Relaxed structures from a DFT study of the fcc Cu(111) / D022 Al3Nb(112) junction

They can include metastable forms and reference structures, such as a clean host or a free molecule. Learned potentials proposed many of the starting structures, and made any amorphous part.

One of the parted halves (45 Al and 15 Nb atoms), relaxed in r2SCAN with the first 24 atoms held:
60
Lattice="7.506 0 0 -4.1223 11.0319 0 0 0 33" pbc="T T F"
Al 5.893 0.013 23.858
Nb 1.175 0.933 23.857
Al 3.963 1.852 23.856
Al -0.763 2.771 23.857
Al 2.017 3.69 23.858
Nb 4.805 4.61 23.857
Al 0.087 5.53 23.856
Al 2.867 6.449 23.857
Al -1.859 7.367 23.858
Nb 0.929 8.287 23.857
Al 3.717 9.207 23.856
Al -1.009 10.126 23.857
Al 2.914 0.809 26.146
Nb 5.702 1.728 26.145
Al 0.985 2.648 26.144
Al 3.764 3.567 26.145
Al -0.962 4.486 26.146
Nb 1.826 5.406 26.145
Al 4.615 6.325 26.144
Al -0.112 7.244 26.145
Al 2.668 8.163 26.146
Nb -2.05 9.083 26.145
Al 0.738 10.003 26.144
Al -3.988 10.922 26.145
Al 0.675 0.379 16.788
Al 4.305 4.056 16.788
Al 0.429 7.734 16.787
Al 3.491 1.262 16.981
Al 1.487 3.151 16.975
Al -0.385 4.94 16.981
Al -2.389 6.829 16.975
Al 3.245 8.617 16.981
Al 1.241 10.506 16.975
Nb 6.191 2.164 17.069
Nb 2.315 5.841 17.068
Nb -1.562 9.519 17.068
Al 2.383 0.222 19.246
Al 0.44 2.059 19.247
Al 6.013 3.899 19.246
Al 4.07 5.736 19.247
Al 2.137 7.576 19.246
Al 0.194 9.413 19.247
Al 5.156 1.129 19.286
Nb 3.239 2.988 19.26
Al 1.281 4.807 19.286
Nb -0.637 6.666 19.26
Al -2.596 8.484 19.286
Nb 2.992 10.343 19.261
Al 2.197 1.951 21.549
Al -1.68 5.628 21.548
Al 1.95 9.306 21.548
Nb 4.141 0.119 21.574
Al 6.928 1.04 21.557
Al 4.987 2.875 21.558
Nb 0.265 3.797 21.573
Al 3.052 4.718 21.557
Al 1.111 6.553 21.558
Nb 3.895 7.474 21.574
Al -0.824 8.395 21.557
Al -2.765 10.23 21.558
